Relaxed point defects in Si5Ge (Pbam)

Each is one defect in a periodic cell, named by the atoms that it adds and removes. Nearby atoms may have rearranged, and its site needn't be the most stable one. Unless it was free, the lattice is the bulk crystal's, which may come from another functional.

One interstitial Ge atom (Ge13Si60, charge +2), loosely relaxed in r2SCAN+rVV10:
73
Lattice="0 11.0802 0 0 0 11.5859 11.7452 0 0" pbc="T T T"
Si 9.5 0.128 1.903
Si 4.124 1.344 1.892
Si 8.656 2.279 1.907
Si 2.655 3.22 1.895
Si 10 4.177 1.901
Si 3.532 5.411 1.893
Si 8.189 5.677 1.898
Si 1.736 6.951 1.911
Si 9.041 7.834 1.903
Si 3.184 8.781 1.895
Si 7.682 9.72 1.902
Si 2.284 10.92 1.901
Ge 5.556 3.777 1.977
Si 1.102 0.421 3.843
Si 5.424 1.052 3.849
Si 11.292 4.441 3.837
Ge 10.409 8.178 3.84
Ge 4.549 8.428 3.829
Si 6.39 9.965 3.831
Si 10.692 10.607 3.834
Ge 7.294 2.598 3.878
Ge 1.346 2.85 3.866
Si 7.004 5.098 3.874
Si 4.809 5.99 3.856
Si 0.482 6.614 3.854
Si 9.501 0.127 5.769
Si 4.122 1.324 5.77
Si 8.672 2.285 5.823
Si 2.755 3.207 5.768
Si 10.004 4.19 5.774
Si 3.605 5.353 5.78
Si 8.202 5.696 5.815
Si 1.803 6.869 5.769
Si 9.041 7.845 5.775
Si 3.173 8.747 5.77
Si 7.674 9.729 5.774
Si 2.318 10.897 5.762
Si 1.114 0.418 7.693
Si 5.43 1.066 7.695
Ge 7.236 2.643 7.698
Ge 1.37 2.849 7.687
Si 11.318 4.439 7.699
Si 6.963 5.064 7.698
Si 4.819 5.976 7.697
Si 0.503 6.612 7.697
Ge 10.434 8.18 7.698
Ge 4.562 8.399 7.693
Si 6.369 9.975 7.699
Si 10.709 10.603 7.696
Si 9.502 0.131 9.62
Si 4.119 1.326 9.616
Si 8.667 2.286 9.585
Si 2.752 3.206 9.611
Si 10.003 4.188 9.616
Si 3.594 5.355 9.611
Si 8.204 5.698 9.59
Si 1.801 6.871 9.63
Si 9.045 7.847 9.624
Si 3.174 8.75 9.614
Si 7.675 9.729 9.623
Si 2.316 10.897 9.622
Si 1.104 0.422 11.543
Si 5.437 1.061 11.533
Ge 7.299 2.61 11.523
Ge 1.343 2.851 11.511
Si 6.993 5.085 11.521
Si 4.806 5.982 11.528
Si 0.485 6.615 11.548
Si 11.293 4.442 11.553
Ge 10.416 8.183 11.558
Ge 4.552 8.421 11.551
Si 6.385 9.967 11.562
Si 10.691 10.612 11.557

One interstitial Ge atom (Ge13Si60, charge -2), loosely relaxed in r2SCAN+rVV10:
73
Lattice="0 11.0802 0 0 0 11.5859 11.7452 0 0" pbc="T T T"
Si 5.402 1.067 0.005
Ge 7.207 2.663 0.025
Si 11.25 4.488 0.005
Si 6.914 5.092 0.036
Si 4.771 6.004 0.046
Si 0.472 6.644 0.005
Ge 10.38 8.183 0.007
Si 6.34 9.978 -0.001
Si 10.653 10.612 0.004
Si 9.464 0.153 1.937
Si 4.074 1.346 1.911
Si 8.606 2.306 1.948
Si 2.689 3.23 1.87
Si 9.975 4.198 1.937
Si 3.544 5.377 1.945
Si 8.154 5.686 1.944
Si 1.762 6.896 1.939
Si 9.023 7.829 1.937
Si 3.137 8.78 1.92
Si 7.662 9.716 1.918
Si 2.256 10.922 1.905
Si 1.062 0.44 3.839
Si 5.413 1.071 3.829
Ge 1.331 2.872 3.806
Si 4.799 5.994 3.841
Ge 4.54 8.419 3.832
Si 6.361 9.983 3.838
Ge 7.228 2.654 3.884
Si 11.265 4.454 3.874
Si 6.946 5.088 3.866
Si 0.461 6.63 3.869
Ge 10.38 8.196 3.888
Si 10.65 10.631 3.871
Si 4.111 1.315 5.747
Si 2.808 3.23 5.661
Si 9.462 0.152 5.811
Si 8.619 2.307 5.828
Si 9.969 4.208 5.807
Si 3.596 5.397 5.768
Si 8.153 5.703 5.792
Si 1.775 6.876 5.799
Si 9.007 7.839 5.817
Si 3.145 8.77 5.758
Si 7.648 9.735 5.787
Si 2.278 10.919 5.762
Ge 1.559 3.047 7.644
Si 1.09 0.432 7.714
Si 5.385 1.091 7.704
Ge 7.187 2.678 7.724
Si 11.273 4.403 7.736
Si 6.942 5.112 7.73
Si 4.78 5.991 7.716
Si 0.461 6.591 7.718
Ge 4.52 8.422 7.696
Si 6.341 9.999 7.71
Si 10.677 10.612 7.723
Ge 10.395 8.168 7.75
Ge 11.071 2.034 8.674
Si 8.564 2.332 9.644
Si 1.774 6.873 9.645
Si 3.144 8.764 9.636
Si 2.284 10.913 9.636
Si 9.46 0.152 9.669
Si 4.102 1.331 9.657
Si 2.797 3.248 9.659
Si 9.919 4.278 9.681
Si 3.615 5.404 9.673
Si 8.071 5.731 9.705
Si 8.987 7.844 9.658
Si 7.637 9.734 9.651
Si 1.052 0.448 11.544
Ge 1.298 2.875 11.495
Ge 4.517 8.423 11.58

One interstitial Ge atom (Ge13Si60, charge -4), loosely relaxed in r2SCAN+rVV10:
73
Lattice="0 11.0802 0 0 0 11.5859 11.7452 0 0" pbc="T T T"
Si 5.429 1.009 0.005
Ge 7.224 2.628 0.028
Si 11.243 4.445 0.012
Si 4.789 5.984 0.004
Ge 10.375 8.166 0.025
Ge 4.553 8.402 0.012
Si 6.384 9.94 0.032
Si 10.675 10.592 0.018
Si 4.104 1.297 1.914
Si 2.751 3.206 1.888
Si 9.95 4.191 1.941
Si 3.607 5.353 1.923
Si 8.126 5.679 1.931
Si 1.801 6.862 1.913
Si 3.154 8.764 1.923
Si 2.273 10.901 1.938
Si 9.494 0.133 1.959
Si 8.646 2.275 1.955
Si 9.02 7.805 1.979
Si 7.679 9.709 1.963
Ge 1.364 2.861 3.827
Si 11.287 4.441 3.849
Si 1.089 0.442 3.859
Si 5.388 1.065 3.858
Ge 7.231 2.635 3.856
Si 6.96 5.076 3.852
Si 4.79 5.95 3.874
Si 0.529 6.587 3.861
Ge 10.461 8.165 3.875
Ge 4.535 8.399 3.864
Si 6.356 9.989 3.878
Si 10.718 10.581 3.871
Si 8.652 2.266 5.746
Si 9.023 7.821 5.739
Si 9.526 0.136 5.778
Si 4.104 1.313 5.801
Si 2.731 3.208 5.79
Si 9.954 4.204 5.759
Si 3.611 5.346 5.821
Si 8.127 5.7 5.771
Si 1.805 6.856 5.809
Si 3.151 8.759 5.802
Si 7.697 9.726 5.785
Si 2.282 10.899 5.792
Si 1.101 0.41 7.744
Si 5.434 1.054 7.719
Ge 7.282 2.606 7.682
Ge 1.309 2.851 7.694
Si 11.24 4.431 7.705
Si 6.956 5.022 7.738
Si 0.466 6.61 7.726
Ge 10.396 8.189 7.684
Ge 4.568 8.39 7.694
Si 6.381 9.976 7.707
Si 10.691 10.605 7.729
Si 4.808 5.934 7.768
Si 2.703 3.202 9.626
Ge 5.468 3.607 9.599
Si 9.952 4.187 9.65
Si 8.13 5.684 9.642
Si 9.031 7.822 9.635
Si 3.165 8.736 9.644
Si 9.491 0.143 9.667
Si 4.159 1.37 9.653
Si 8.604 2.283 9.666
Si 3.6 5.333 9.685
Si 1.764 6.873 9.658
Si 7.67 9.718 9.657
Si 2.326 10.879 9.679
Si 1.082 0.41 11.584
Ge 1.314 2.857 11.568
Si 6.93 5.087 11.555
Si 0.472 6.617 11.577

One interstitial Si atom (Ge12Si61, charge -4), loosely relaxed in r2SCAN+rVV10:
73
Lattice="0 11.0802 0 0 0 11.5859 11.7452 0 0" pbc="T T T"
Si 5.366 1.074 0.025
Ge 7.143 2.693 0.04
Ge 1.363 2.916 0.002
Si 11.283 4.48 0.002
Si 4.805 6.021 0.033
Si 0.491 6.632 0.005
Ge 10.39 8.152 0.02
Ge 4.515 8.438 0.035
Si 6.332 9.985 0
Si 9.48 0.16 1.908
Si 4.055 1.309 1.947
Si 8.596 2.313 1.933
Si 9.966 4.211 1.921
Si 8.141 5.7 1.939
Si 1.793 6.884 1.93
Si 9.024 7.829 1.934
Si 7.668 9.733 1.92
Si 2.193 10.933 1.892
Si 2.74 3.24 1.961
Si 3.606 5.379 1.952
Si 3.12 8.807 1.953
Si 6.949 5.073 3.85
Si 4.826 6.029 3.845
Si 1.071 0.442 3.862
Si 5.405 1.069 3.855
Ge 7.235 2.646 3.892
Ge 1.342 2.873 3.855
Si 11.265 4.454 3.861
Si 0.482 6.63 3.855
Ge 10.404 8.213 3.866
Ge 4.557 8.449 3.853
Si 6.377 9.999 3.857
Si 10.649 10.651 3.861
Si 2.788 3.273 5.725
Si 9.46 0.148 5.824
Si 4.084 1.329 5.775
Si 8.615 2.3 5.849
Si 9.981 4.197 5.806
Si 3.619 5.417 5.762
Si 8.151 5.688 5.78
Si 1.805 6.913 5.775
Si 9.018 7.826 5.792
Si 3.167 8.816 5.766
Si 7.655 9.722 5.806
Si 2.237 10.944 5.826
Si 5.379 1.089 7.722
Ge 7.177 2.687 7.742
Ge 1.446 2.956 7.681
Si 11.328 4.468 7.71
Si 6.969 5.126 7.729
Si 4.812 6.022 7.707
Si 0.492 6.636 7.68
Ge 10.4 8.171 7.719
Ge 4.523 8.444 7.716
Si 6.35 9.995 7.742
Si 10.657 10.594 7.735
Si 1.009 0.525 7.8
Si 11.294 1.833 9.388
Si 9.484 0.184 9.641
Si 10.093 3.982 9.635
Si 1.79 6.904 9.641
Si 2.267 10.934 9.636
Si 4.083 1.344 9.66
Si 8.515 2.274 9.687
Si 2.757 3.266 9.66
Si 3.618 5.411 9.66
Si 8.226 5.63 9.667
Si 9.001 7.789 9.651
Si 3.172 8.803 9.663
Si 7.66 9.696 9.667
Si 0.988 0.515 11.477
Si 6.957 5.124 11.578
Si 10.652 10.569 11.555

One interstitial Si atom (Ge12Si61, charge +1, atomic moments summing to 0.4 μB), loosely relaxed in r2SCAN+rVV10:
73
Lattice="0 11.0802 0 0 0 11.5859 11.7452 0 0" pbc="T T T"
Si 1.104 0.434 0.016
Si 5.5 1.012 0.023
Si 7.32 2.627 0.025
Si 11.296 4.449 0.012
Si 7.024 5.084 0.019
Si 4.844 6.074 0.026
Si 0.498 6.619 0.024
Ge 10.431 8.189 0.015
Si 6.441 9.926 0.004
Si 10.695 10.618 0.012
Si 9.497 0.141 1.944
Si 4.146 1.304 1.939
Si 2.808 3.224 1.89
Si 9.997 4.178 1.94
Si 3.625 5.396 1.945
Si 9.066 7.832 1.95
Si 3.169 8.767 1.946
Si 2.307 10.91 1.944
Si 8.628 2.287 1.964
Si 8.199 5.69 1.974
Si 1.801 6.881 1.951
Si 7.697 9.711 1.961
Ge 1.387 2.872 3.821
Si 1.107 0.446 3.868
Si 5.439 1.068 3.875
Ge 7.242 2.651 3.891
Si 11.309 4.436 3.866
Si 6.979 5.079 3.883
Si 4.831 5.985 3.875
Si 0.503 6.613 3.878
Ge 10.437 8.189 3.883
Ge 4.566 8.408 3.863
Si 6.38 9.976 3.878
Si 10.701 10.62 3.873
Si 9.499 0.145 5.804
Si 4.124 1.329 5.793
Si 8.642 2.294 5.812
Si 2.767 3.22 5.754
Si 9.995 4.188 5.787
Si 3.62 5.367 5.795
Si 8.191 5.694 5.802
Si 1.812 6.869 5.805
Si 9.052 7.837 5.806
Si 3.174 8.76 5.784
Si 7.688 9.723 5.802
Si 2.315 10.907 5.789
Ge 1.33 2.855 7.627
Si 1.107 0.429 7.714
Si 5.448 1.078 7.709
Ge 7.253 2.655 7.737
Si 11.287 4.446 7.722
Si 6.985 5.077 7.727
Si 4.836 5.987 7.71
Si 0.505 6.614 7.733
Ge 10.434 8.189 7.735
Ge 4.56 8.414 7.711
Si 6.38 9.979 7.727
Si 10.696 10.619 7.735
Si 4.136 1.318 9.629
Si 2.661 3.225 9.584
Si 3.609 5.398 9.615
Si 8.196 5.677 9.649
Si 3.168 8.774 9.631
Si 7.7 9.705 9.643
Si 9.495 0.142 9.668
Si 8.623 2.29 9.678
Si 10.003 4.172 9.665
Si 1.781 6.895 9.676
Si 9.065 7.822 9.668
Si 2.291 10.919 9.664
Ge 4.769 3.494 11.129
Ge 1.361 2.867 11.582
Ge 4.531 8.487 11.581

Ge in place of one Si atom (Ge13Si59, charge -2), loosely relaxed in r2SCAN+rVV10:
72
Lattice="0 11.0802 0 0 0 11.5859 11.7452 0 0" pbc="T T T"
Ge 7.235 2.655 0.009
Si 6.93 5.091 0.001
Si 4.763 5.987 0
Si 0.451 6.753 0.003
Ge 10.271 8.196 0.003
Si 6.347 9.995 0.005
Ge 1.256 10.125 0.02
Si 10.662 10.594 0.003
Si 2.63 3.222 1.811
Si 9.486 0.159 1.924
Si 4.093 1.399 1.917
Si 8.642 2.318 1.934
Si 9.985 4.236 1.894
Si 3.545 5.357 1.921
Si 8.128 5.683 1.944
Si 1.783 6.931 1.934
Si 7.65 9.758 1.948
Si 8.962 7.833 1.957
Si 3.197 8.783 1.983
Si 2.356 10.924 1.98
Ge 1.354 2.881 3.828
Si 1.114 0.444 3.862
Si 5.401 1.099 3.852
Ge 7.255 2.628 3.873
Si 11.273 4.456 3.852
Si 6.944 5.045 3.873
Si 4.785 5.93 3.855
Si 0.482 6.629 3.863
Ge 10.392 8.195 3.86
Ge 4.586 8.357 3.875
Si 6.347 9.998 3.878
Si 10.696 10.629 3.854
Si 9.508 0.159 5.791
Si 4.103 1.363 5.787
Si 8.634 2.302 5.802
Si 2.706 3.232 5.782
Si 9.974 4.213 5.79
Si 3.581 5.367 5.792
Si 8.145 5.7 5.791
Si 1.783 6.895 5.8
Si 9.012 7.857 5.799
Si 3.184 8.763 5.782
Si 7.673 9.77 5.799
Si 2.304 10.921 5.798
Si 1.102 0.45 7.738
Si 5.396 1.102 7.729
Ge 7.246 2.632 7.729
Ge 1.358 2.886 7.736
Si 11.273 4.459 7.729
Si 6.939 5.051 7.71
Si 4.79 5.946 7.721
Si 0.481 6.632 7.735
Ge 10.391 8.198 7.739
Ge 4.59 8.375 7.695
Si 6.351 10.01 7.718
Si 10.69 10.632 7.734
Si 8.121 5.687 9.637
Si 8.957 7.836 9.637
Si 3.198 8.791 9.586
Si 2.334 10.93 9.638
Si 9.488 0.166 9.666
Si 4.087 1.398 9.664
Si 8.636 2.322 9.67
Si 2.644 3.237 9.746
Si 9.979 4.24 9.68
Si 3.554 5.369 9.656
Si 1.788 6.938 9.661
Si 7.65 9.764 9.651
Si 5.405 1.094 11.583
Ge 1.121 2.645 11.558
Si 11.343 4.545 11.578
Ge 4.515 8.427 11.579

One interstitial Si atom (Ge24Si121, charge +2), relaxed in r2SCAN+rVV10:
145
Lattice="0 -11.0802 -11.5859 0 11.0802 -11.5859 11.7452 -11.0802 0" pbc="T T T"
Si 8.599 -8.778 -21.238
Si 3.152 -2.314 -21.243
Si 10.665 -11.539 -19.313
Ge 7.219 -8.416 -19.307
Si 6.954 -5.989 -19.313
Si 4.802 -5.091 -19.317
Ge 4.535 -2.662 -19.311
Si 1.077 0.43 -19.302
Si 7.658 -12.424 -17.378
Si 9.469 -10.922 -17.378
Si 8.608 -8.775 -17.379
Si 2.739 -7.844 -17.402
Si 9.961 -6.881 -17.375
Si 3.588 -5.693 -17.39
Si 8.155 -5.377 -17.386
Si 1.778 -4.193 -17.381
Si 9.021 -3.233 -17.379
Si 3.146 -2.308 -17.389
Si 2.287 -0.161 -17.372
Si 4.096 1.341 -17.373
Si 11.255 -17.691 -15.455
Ge 10.403 -13.95 -15.452
Si 6.35 -12.175 -15.452
Si 5.423 -9.993 -15.48
Ge 1.284 -8.222 -15.534
Si 6.956 -5.984 -15.456
Si 4.811 -5.076 -15.476
Si 0.468 -4.445 -15.457
Ge 4.535 -2.65 -15.459
Si 1.072 0.453 -15.452
Si 10.665 -11.519 -15.443
Ge 7.224 -8.412 -15.45
Si 11.271 -6.631 -15.449
Ge 10.401 -2.889 -15.447
Si 6.351 -1.082 -15.445
Si 5.407 1.09 -15.447
Ge 1.341 2.879 -15.439
Si 0.471 6.624 -15.441
Si 4.114 -9.771 -13.553
Si 2.685 -7.85 -13.602
Si 3.571 -5.655 -13.566
Si 9.966 -17.972 -13.522
Si 8.157 -16.464 -13.515
Si 9.028 -14.322 -13.525
Si 7.661 -12.437 -13.53
Si 2.277 -11.246 -13.516
Si 9.457 -10.922 -13.509
Si 8.589 -8.772 -13.505
Si 9.97 -6.888 -13.513
Si 8.163 -5.383 -13.531
Si 1.75 -4.164 -13.514
Si 9.019 -3.229 -13.511
Si 3.138 -2.292 -13.543
Si 7.651 -1.344 -13.513
Si 2.281 -0.141 -13.524
Si 9.463 0.158 -13.518
Si 4.098 1.352 -13.522
Si 2.729 3.237 -13.514
Si 3.589 5.384 -13.517
Si 1.777 6.885 -13.514
Si 11.262 -17.678 -11.59
Si 6.953 -17.065 -11.586
Ge 10.393 -13.948 -11.587
Ge 4.522 -13.76 -11.587
Si 6.38 -12.255 -11.582
Si 10.671 -11.523 -11.585
Si 1.079 -10.646 -11.586
Si 5.469 -10.058 -11.589
Si 7.258 -8.441 -11.584
Ge 1.325 -8.203 -11.581
Ge 4.331 -7.613 -11.606
Si 11.281 -6.626 -11.59
Si 6.974 -6.001 -11.585
Si 4.817 -5.008 -11.587
Si 0.462 -4.432 -11.582
Ge 10.407 -2.883 -11.584
Ge 4.497 -2.574 -11.589
Si 6.36 -1.062 -11.582
Si 10.659 -0.447 -11.585
Si 1.079 0.449 -11.588
Si 5.399 1.105 -11.59
Ge 7.22 2.668 -11.586
Ge 1.346 2.878 -11.587
Si 4.793 5.975 -11.585
Si 0.478 6.631 -11.582
Si 9.969 -17.975 -9.656
Si 8.159 -16.466 -9.658
Si 9.029 -14.323 -9.652
Si 2.277 -11.248 -9.657
Si 9.459 -10.924 -9.659
Si 8.59 -8.774 -9.66
Si 9.967 -6.888 -9.67
Si 9.017 -3.229 -9.662
Si 2.281 -0.142 -9.653
Si 9.462 0.157 -9.652
Si 4.098 1.35 -9.658
Si 2.73 3.234 -9.656
Si 3.588 5.381 -9.654
Si 7.662 -12.439 -9.634
Si 4.113 -9.77 -9.629
Si 2.694 -7.85 -9.567
Si 3.576 -5.656 -9.612
Si 8.163 -5.383 -9.64
Si 1.754 -4.166 -9.65
Si 3.14 -2.293 -9.636
Si 7.65 -1.345 -9.648
Si 1.777 6.884 -9.65
Si 11.255 -17.69 -7.722
Ge 10.403 -13.952 -7.721
Si 6.351 -12.178 -7.714
Si 10.665 -11.521 -7.725
Si 5.425 -9.994 -7.7
Ge 7.224 -8.414 -7.719
Si 11.271 -6.629 -7.731
Si 6.958 -5.988 -7.715
Si 4.819 -5.074 -7.696
Si 0.471 -4.446 -7.709
Ge 10.401 -2.888 -7.725
Ge 4.536 -2.648 -7.715
Si 6.352 -1.08 -7.719
Si 1.071 0.453 -7.724
Si 5.407 1.092 -7.732
Ge 1.337 2.88 -7.736
Si 0.471 6.626 -7.724
Ge 1.29 -8.219 -7.641
Si 7.657 -12.426 -5.785
Si 9.467 -10.923 -5.791
Si 8.608 -8.775 -5.787
Si 2.743 -7.845 -5.767
Si 9.965 -6.883 -5.807
Si 3.59 -5.692 -5.783
Si 8.158 -5.378 -5.784
Si 1.778 -4.194 -5.782
Si 9.021 -3.233 -5.796
Si 3.146 -2.308 -5.79
Si 2.286 -0.161 -5.803
Si 4.095 1.342 -5.809
Si 10.663 -11.54 -3.858
Ge 7.219 -8.417 -3.864
Si 6.952 -5.989 -3.86
Si 4.802 -5.09 -3.855
Ge 4.534 -2.66 -3.864
Si 1.076 0.426 -3.872
Si 8.599 -8.778 -1.929
Si 3.153 -2.313 -1.935
